Relaxed crystal structures

KLa2NbO6 (P21/c), relaxed in r2SCAN:
{"group": "P2_1/n", "cell": {"a": 5.768, "b": 6.261, "c": 8.58, "beta": 91.47}, "sites": [["La", "4e", 0.9865, 0.544, 0.272], ["K", "2d", 0, 0, 0.5], ["Nb", "2a", 0, 0, 0], ["O", "4e", 0.1353, 0.8897, 0.2025], ["O", "4e", 0.7049, 0.8486, 0.0309], ["O", "4e", 0.8545, 0.2482, 0.1132]]}

K3NbO4 (I-42m), relaxed in r2SCAN:
{"group": "I-42m", "cell": {"a": 5.687, "c": 10.713}, "sites": [["Nb", "2a", 0, 0, 0], ["K", "2b", 0, 0, 0.5], ["K", "4d", 0, 0.5, 0.25], ["O", "8i", 0.1893, 0.1893, 0.0994]]}

K2LiNbO4 (I-4), relaxed in r2SCAN:
{"group": "I-4", "cell": {"a": 5.811, "c": 7.691}, "sites": [["Nb", "2a", 0, 0, 0], ["Li", "2c", 0, 0.5, 0.25], ["K", "2b", 0, 0, 0.5], ["K", "2d", 0, 0.5, 0.75], ["O", "8g", 0.1388, 0.2271, 0.1331]]}

KBaNbO4 (C2/m), relaxed in r2SCAN:
{"group": "C2/m", "cell": {"a": 12.651, "b": 6.119, "c": 7.344, "beta": 114.21}, "sites": [["Nb", "4i", 0.1639, 0, 0.2289], ["K", "4i", 0.5073, 0, 0.2315], ["Ba", "4i", 0.8324, 0, 0.2498], ["O", "4i", 0.3167, 0, 0.4094], ["O", "4i", 0.0621, 0, 0.3542], ["O", "8j", 0.1449, 0.2417, 0.0672]]}

KBaNbO4 (C2/m), relaxed in r2SCAN:
{"group": "C2/m", "cell": {"a": 12.557, "b": 6.048, "c": 7.763, "beta": 119.22}, "sites": [["Nb", "4i", 0.1832, 0, 0.2174], ["Ba", "4i", 0.5243, 0, 0.2476], ["K", "4i", 0.8487, 0, 0.2519], ["O", "4i", 0.354, 0, 0.3631], ["O", "4i", 0.1097, 0, 0.3736], ["O", "8j", 0.136, 0.2527, 0.0649]]}

K2LiNbO4 (Cmc21), relaxed in r2SCAN:
{"group": "Cmc2_1", "cell": {"a": 5.977, "b": 11.994, "c": 7.618}, "sites": [["Nb", "4a", 0, 0.1863, 0.106], ["Li", "4a", 0, 0.309, 0.3976], ["K", "4a", 0, 0.0915, 0.6685], ["K", "4a", 0, 0.4524, 0.8152], ["O", "4a", 0, 0.3404, 0.1272], ["O", "4a", 0, 0.1406, 0.3367], ["O", "8b", 0.2479, 0.1263, -0.0048]]}

K2LiNbO4 (Pc), relaxed in r2SCAN:
{"group": "Pn", "cell": {"a": 8.114, "b": 5.835, "c": 5.673, "beta": 89.48}, "sites": [["Nb", "2a", 0.126, 0.8088, 0], ["Li", "2a", 0.8753, 0.6986, 0.4975], ["K", "2a", 0.6248, 0.7733, -0.0262], ["K", "2a", 0.3776, 0.6925, 0.4748], ["O", "2a", 0.0786, 0.7794, 0.3182], ["O", "2a", 0.9405, 0.7264, 0.8318], ["O", "2a", 0.1735, 0.1144, 0.9409], ["O", "2a", 0.3096, 0.6288, 0.933]]}

KBaNbO4 (P-1), relaxed in r2SCAN:
{"group": "P-1", "cell": {"a": 6.192, "b": 6.913, "c": 7.374, "alpha": 109.92, "beta": 95.01, "gamma": 114.21}, "sites": [["K", "2i", 0.0257, 0.014, 0.2311], ["Ba", "2i", 0.3601, 0.6656, 0.2487], ["Nb", "2i", 0.3288, 0.6706, 0.7672], ["O", "2i", 0.0995, 0.6899, 0.9087], ["O", "2i", 0.2211, 0.3665, 0.59], ["O", "2i", 0.402, 0.2719, 0.0525], ["O", "2i", 0.4182, 0.8724, 0.6403]]}

KSrNbO4 (P-1), relaxed in r2SCAN:
{"group": "P-1", "cell": {"a": 6.305, "b": 6.562, "c": 7.476, "alpha": 112.81, "beta": 90.67, "gamma": 117.69}, "sites": [["K", "2i", 0.0528, -0.0026, 0.2256], ["Sr", "2i", 0.423, 0.6773, 0.2667], ["Nb", "2i", 0.293, 0.6674, 0.7686], ["O", "2i", 0.0141, 0.6557, 0.8535], ["O", "2i", 0.2164, 0.3365, 0.6081], ["O", "2i", 0.4551, 0.2437, 0.0326], ["O", "2i", 0.4186, 0.8583, 0.6256]]}

KNbWO6 (Imma), relaxed in r2SCAN:
{"group": "Imma", "cell": {"a": 7.287, "b": 7.333, "c": 10.389}, "sites": [["Nb", "4a", 0, 0, 0], ["W", "4d", 0.25, 0.25, 0.75], ["K", "4e", 0, 0.25, 0.3487], ["O", "4e", 0, 0.25, 0.0657], ["O", "4e", 0, 0.25, 0.6923], ["O", "16j", 0.1904, 0.4333, 0.8721]]}
